Relaxed structures from a DFT study of NF3 adsorbed on Si0.5Ge0.5(100)-(2×1), with one Cl on each dimer atom

They can include metastable forms and reference structures, such as a clean host or a free molecule. Learned potentials proposed many of the starting structures, and made any amorphous part.

A slab (Cl8F3Ge28H16NSi28), relaxed in r2SCAN+rVV10 with the first 32 atoms held:
84
Lattice="11.0667 0 0 0 11.0667 0 0 0 28" pbc="T T F"
H 3.596 0.844 5.008
H 9.13 0.837 5.006
H 4.705 1.918 5.013
H 10.255 1.961 5.027
H 0.814 3.579 5.035
H 6.37 3.603 5.013
H 1.926 4.693 5.019
H 7.489 4.716 5.039
H 9.122 6.337 5.039
H 3.593 6.367 5
H 4.722 7.495 5.027
H 10.248 7.492 5.04
H 0.82 9.111 5.042
H 6.348 9.117 5.04
H 1.931 10.231 5.012
H 7.464 10.232 5.009
Ge 2.767 0 5.954
Ge 8.3 0 5.954
Si 0 2.767 5.954
Ge 5.533 2.767 5.954
Ge 2.767 5.533 5.954
Si 8.3 5.533 5.954
Si 0 8.3 5.954
Si 5.533 8.3 5.954
Si 1.383 1.383 7.337
Ge 6.917 1.383 7.337
Si 4.15 4.15 7.337
Ge 9.683 4.15 7.337
Si 1.383 6.917 7.337
Si 6.917 6.917 7.337
Ge 4.15 9.683 7.337
Ge 9.683 9.683 7.337
Si 2.725 2.804 8.668
Si 0.046 5.514 8.697
Ge 5.537 5.533 8.717
Ge 2.752 8.281 8.735
Si 8.258 8.301 8.682
Si 5.546 11.048 8.709
Ge 0.001 0.044 8.757
Ge 8.331 2.743 8.779
Ge 4.114 1.382 9.986
Ge 9.659 6.897 9.987
Si 1.365 4.126 10.12
Si 6.936 4.163 10.06
Si 1.399 9.701 10.059
Si 9.714 1.4 10.215
Ge 4.162 6.922 10.208
Ge 6.904 9.665 10.156
Ge 5.537 2.773 11.367
Si 8.28 5.539 11.373
Ge 11.053 8.321 11.365
Si 2.769 11.056 11.375
Si 0.034 2.766 11.565
Ge 2.728 5.491 11.589
Si 5.537 8.306 11.628
Ge 8.337 11.06 11.613
Si 1.433 1.296 12.822
Si 6.968 6.845 12.844
Si 4.103 9.768 12.846
Ge 6.833 1.415 12.926
Ge 4.218 4.098 12.931
Ge 9.653 4.228 12.861
Ge 1.294 6.963 12.917
Si 9.771 9.628 12.895
Si 5.013 0.446 14.126
Ge 3.269 2.182 14.11
Ge 7.76 3.325 14.131
Si 6.037 5.094 14.121
Si 10.548 6.036 14.146
Ge 8.811 7.778 14.085
Ge 2.247 8.879 14.091
Si 0.48 10.607 14.077
Cl 11.051 0.069 15.992
Cl 5.552 5.62 16.038
Cl 5.493 11.005 16.048
Cl 2.717 2.684 16.139
Cl 11.009 5.539 16.074
Cl 8.236 8.312 16.102
Cl 2.752 8.396 16.138
Cl 8.27 2.846 16.176
N 10.851 8.418 18.241
F 10.067 9.449 18.727
F 10.255 7.317 18.829
F 0.927 8.555 19.005

A slab (Cl8F3Ge28H16NSi28), relaxed in r2SCAN+rVV10 with the first 32 atoms held:
84
Lattice="11.0667 0 0 0 11.0667 0 0 0 28" pbc="T T F"
H 3.596 0.844 5.008
H 9.13 0.837 5.006
H 4.705 1.918 5.013
H 10.255 1.961 5.027
H 0.814 3.579 5.035
H 6.37 3.603 5.013
H 1.926 4.693 5.019
H 7.489 4.716 5.039
H 9.122 6.337 5.039
H 3.593 6.367 5
H 4.722 7.495 5.027
H 10.248 7.492 5.04
H 0.82 9.111 5.042
H 6.348 9.117 5.04
H 1.931 10.231 5.012
H 7.464 10.232 5.009
Ge 2.767 0 5.954
Ge 8.3 0 5.954
Si 0 2.767 5.954
Ge 5.533 2.767 5.954
Ge 2.767 5.533 5.954
Si 8.3 5.533 5.954
Si 0 8.3 5.954
Si 5.533 8.3 5.954
Si 1.383 1.383 7.337
Ge 6.917 1.383 7.337
Si 4.15 4.15 7.337
Ge 9.683 4.15 7.337
Si 1.383 6.917 7.337
Si 6.917 6.917 7.337
Ge 4.15 9.683 7.337
Ge 9.683 9.683 7.337
Si 2.725 2.804 8.668
Si 0.047 5.514 8.697
Ge 5.537 5.533 8.717
Ge 2.753 8.281 8.735
Si 8.258 8.301 8.682
Si 5.546 11.048 8.71
Ge 0.001 0.043 8.757
Ge 8.331 2.743 8.779
Ge 4.114 1.382 9.987
Ge 9.66 6.898 9.987
Si 1.366 4.126 10.12
Si 6.937 4.164 10.061
Si 1.4 9.702 10.059
Si 9.714 1.4 10.215
Ge 4.163 6.923 10.208
Ge 6.904 9.664 10.156
Ge 5.538 2.774 11.367
Si 8.28 5.542 11.374
Ge 11.054 8.322 11.366
Si 2.769 11.056 11.375
Si 0.034 2.766 11.564
Ge 2.729 5.492 11.589
Si 5.537 8.306 11.63
Ge 8.337 11.06 11.613
Si 1.433 1.296 12.822
Si 6.97 6.846 12.848
Si 4.103 9.768 12.847
Ge 6.833 1.415 12.926
Ge 4.219 4.099 12.932
Ge 9.654 4.229 12.859
Ge 1.295 6.963 12.917
Si 9.773 9.628 12.895
Si 5.012 0.448 14.127
Ge 3.267 2.183 14.108
Ge 7.763 3.325 14.129
Si 6.038 5.093 14.123
Si 10.549 6.036 14.147
Ge 8.813 7.779 14.089
Ge 2.248 8.879 14.092
Si 0.481 10.607 14.079
Cl 11.054 0.064 15.996
Cl 5.555 5.626 16.039
Cl 2.709 2.687 16.135
Cl 11.011 5.542 16.076
Cl 8.259 8.314 16.11
Cl 2.755 8.397 16.138
Cl 5.492 11.009 16.05
Cl 8.3 2.842 16.167
N 5.612 2.805 18.241
F 6.294 1.722 18.766
F 6.294 3.863 18.81
F 4.45 2.789 18.989

A slab (Cl8F3Ge28H16NSi28), relaxed in r2SCAN+rVV10 with the first 32 atoms held:
84
Lattice="11.0667 0 0 0 11.0667 0 0 0 28" pbc="T T F"
H 3.596 0.844 5.008
H 9.13 0.837 5.006
H 4.705 1.918 5.013
H 10.255 1.961 5.027
H 0.814 3.579 5.035
H 6.37 3.603 5.013
H 1.926 4.693 5.019
H 7.489 4.716 5.039
H 9.122 6.337 5.039
H 3.593 6.367 5
H 4.722 7.495 5.027
H 10.248 7.492 5.04
H 0.82 9.111 5.042
H 6.348 9.117 5.04
H 1.931 10.231 5.012
H 7.464 10.232 5.009
Ge 2.767 0 5.954
Ge 8.3 0 5.954
Si 0 2.767 5.954
Ge 5.533 2.767 5.954
Ge 2.767 5.533 5.954
Si 8.3 5.533 5.954
Si 0 8.3 5.954
Si 5.533 8.3 5.954
Si 1.383 1.383 7.337
Ge 6.917 1.383 7.337
Si 4.15 4.15 7.337
Ge 9.683 4.15 7.337
Si 1.383 6.917 7.337
Si 6.917 6.917 7.337
Ge 4.15 9.683 7.337
Ge 9.683 9.683 7.337
Si 2.725 2.804 8.667
Si 0.047 5.514 8.697
Ge 5.537 5.533 8.717
Ge 2.753 8.28 8.735
Si 8.258 8.301 8.682
Si 5.546 11.047 8.709
Ge 0.001 0.044 8.756
Ge 8.331 2.743 8.78
Ge 4.113 1.382 9.986
Ge 9.66 6.897 9.987
Si 1.366 4.126 10.12
Si 6.937 4.164 10.061
Si 1.4 9.702 10.059
Si 9.715 1.4 10.215
Ge 4.163 6.922 10.208
Ge 6.904 9.664 10.156
Ge 5.536 2.774 11.365
Si 8.28 5.54 11.375
Ge 11.054 8.322 11.364
Si 2.769 11.056 11.375
Si 0.034 2.766 11.565
Ge 2.729 5.491 11.589
Si 5.537 8.306 11.629
Ge 8.338 11.06 11.612
Si 1.434 1.296 12.824
Si 6.97 6.846 12.847
Si 4.103 9.768 12.846
Ge 6.832 1.415 12.923
Ge 4.219 4.098 12.931
Ge 9.654 4.228 12.863
Ge 1.295 6.964 12.915
Si 9.773 9.628 12.894
Si 5.015 0.446 14.127
Ge 3.27 2.182 14.112
Ge 7.76 3.323 14.129
Si 6.037 5.094 14.122
Si 10.55 6.036 14.146
Ge 8.814 7.78 14.088
Ge 2.248 8.879 14.092
Si 0.48 10.607 14.079
Cl 11.052 0.067 15.995
Cl 5.547 5.625 16.037
Cl 5.499 11 16.046
Cl 2.719 2.687 16.14
Cl 11.022 5.537 16.072
Cl 8.26 8.323 16.107
Cl 2.756 8.393 16.137
Cl 8.272 2.823 16.17
N 8.332 5.483 18.3
F 9.327 4.681 18.829
F 7.202 4.943 18.885
F 8.495 6.644 19.031

A slab (Cl8F3Ge28H16NSi28), relaxed in r2SCAN+rVV10 with the first 32 atoms held:
84
Lattice="11.0667 0 0 0 11.0667 0 0 0 28" pbc="T T F"
H 3.596 0.844 5.008
H 9.13 0.837 5.006
H 4.705 1.918 5.013
H 10.255 1.961 5.027
H 0.814 3.579 5.035
H 6.37 3.603 5.013
H 1.926 4.693 5.019
H 7.489 4.716 5.039
H 9.122 6.337 5.039
H 3.593 6.367 5
H 4.722 7.495 5.027
H 10.248 7.492 5.04
H 0.82 9.111 5.042
H 6.348 9.117 5.04
H 1.931 10.231 5.012
H 7.464 10.232 5.009
Ge 2.767 0 5.954
Ge 8.3 0 5.954
Si 0 2.767 5.954
Ge 5.533 2.767 5.954
Ge 2.767 5.533 5.954
Si 8.3 5.533 5.954
Si 0 8.3 5.954
Si 5.533 8.3 5.954
Si 1.383 1.383 7.337
Ge 6.917 1.383 7.337
Si 4.15 4.15 7.337
Ge 9.683 4.15 7.337
Si 1.383 6.917 7.337
Si 6.917 6.917 7.337
Ge 4.15 9.683 7.337
Ge 9.683 9.683 7.337
Si 2.725 2.804 8.667
Si 0.047 5.514 8.697
Ge 5.537 5.533 8.716
Ge 2.753 8.281 8.735
Si 8.259 8.301 8.681
Si 5.546 11.047 8.709
Ge 0.001 0.044 8.756
Ge 8.331 2.743 8.779
Ge 4.114 1.382 9.985
Ge 9.66 6.897 9.987
Si 1.365 4.126 10.119
Si 6.937 4.164 10.06
Si 1.4 9.702 10.058
Si 9.715 1.401 10.214
Ge 4.163 6.923 10.207
Ge 6.904 9.665 10.155
Ge 5.537 2.773 11.364
Si 8.28 5.54 11.375
Ge 11.054 8.321 11.364
Si 2.769 11.056 11.373
Si 0.034 2.766 11.564
Ge 2.729 5.492 11.587
Si 5.537 8.307 11.627
Ge 8.338 11.061 11.611
Si 1.434 1.296 12.822
Si 6.969 6.847 12.846
Si 4.104 9.768 12.844
Ge 6.833 1.415 12.922
Ge 4.219 4.098 12.928
Ge 9.654 4.228 12.862
Ge 1.296 6.964 12.915
Si 9.773 9.629 12.892
Si 5.015 0.446 14.123
Ge 3.27 2.182 14.108
Ge 7.76 3.325 14.128
Si 6.036 5.094 14.119
Si 10.55 6.037 14.145
Ge 8.814 7.78 14.085
Ge 2.249 8.88 14.09
Si 0.481 10.608 14.076
Cl 11.053 0.067 15.992
Cl 5.541 5.624 16.032
Cl 5.497 11.002 16.044
Cl 2.721 2.685 16.137
Cl 11.013 5.543 16.074
Cl 8.263 8.317 16.107
Cl 2.754 8.398 16.136
Cl 8.267 2.827 16.171
N 8.238 5.507 18.29
F 9.315 4.833 18.835
F 7.174 4.827 18.851
F 8.239 6.675 19.028

A slab (Cl8F3Ge28H16NSi28), relaxed in r2SCAN+rVV10 with the first 32 atoms held:
84
Lattice="11.0667 0 0 0 11.0667 0 0 0 28" pbc="T T F"
H 3.596 0.844 5.008
H 9.13 0.837 5.006
H 4.705 1.918 5.013
H 10.255 1.961 5.027
H 0.814 3.579 5.035
H 6.37 3.603 5.013
H 1.926 4.693 5.019
H 7.489 4.716 5.039
H 9.122 6.337 5.039
H 3.593 6.367 5
H 4.722 7.495 5.027
H 10.248 7.492 5.04
H 0.82 9.111 5.042
H 6.348 9.117 5.04
H 1.931 10.231 5.012
H 7.464 10.232 5.009
Ge 2.767 0 5.954
Ge 8.3 0 5.954
Si 0 2.767 5.954
Ge 5.533 2.767 5.954
Ge 2.767 5.533 5.954
Si 8.3 5.533 5.954
Si 0 8.3 5.954
Si 5.533 8.3 5.954
Si 1.383 1.383 7.337
Ge 6.917 1.383 7.337
Si 4.15 4.15 7.337
Ge 9.683 4.15 7.337
Si 1.383 6.917 7.337
Si 6.917 6.917 7.337
Ge 4.15 9.683 7.337
Ge 9.683 9.683 7.337
Si 5.519 0.003 8.718
Si 2.725 2.812 8.674
Si 0.044 5.522 8.694
Ge 5.54 5.518 8.696
Si 8.298 8.282 8.659
Ge 11.064 0.03 8.777
Ge 8.342 2.712 8.765
Ge 2.741 8.311 8.762
Ge 4.097 1.416 10.045
Si 6.945 4.129 10.016
Ge 9.702 6.916 10.027
Si 1.347 4.135 10.114
Ge 6.944 9.671 10.055
Si 1.407 9.757 10.14
Si 9.686 1.381 10.242
Ge 4.18 6.91 10.173
Si 8.378 5.389 11.311
Ge 5.524 2.85 11.395
Si 5.822 8.119 11.449
Si 2.683 0.145 11.488
Ge 11.04 8.373 11.463
Si 0.033 2.743 11.561
Ge 2.654 5.568 11.554
Ge 8.256 11.047 11.63
F 3.23 8.575 11.907
Si 7.159 6.725 12.697
Ge 6.585 1.303 12.94
Ge 4.093 4.152 12.867
Ge 9.72 4.198 12.859
N 5.233 8.951 12.874
Si 1.327 1.365 12.952
Ge 1.257 6.983 13.027
Si 9.682 9.659 12.981
Si 3.751 9.824 13.077
F 6.34 9.383 13.698
Si 5.56 5.624 13.994
Ge 8.113 2.811 14.077
Ge 8.814 7.722 14.108
Ge 3.145 2.349 14.206
Si 10.529 5.993 14.213
Si 0.347 10.641 14.223
Si 4.751 0.531 14.351
Ge 2.026 8.891 14.389
F 4.782 6.604 14.971
Cl 6.681 4.427 15.392
Cl 8.873 2.141 15.951
Cl 8.039 8.086 16.095
Cl 0.057 0.002 16.211
Cl 2.581 3.118 16.151
Cl 10.857 5.443 16.154
Cl 5.415 0.381 16.291
Cl 2.364 8.441 16.469
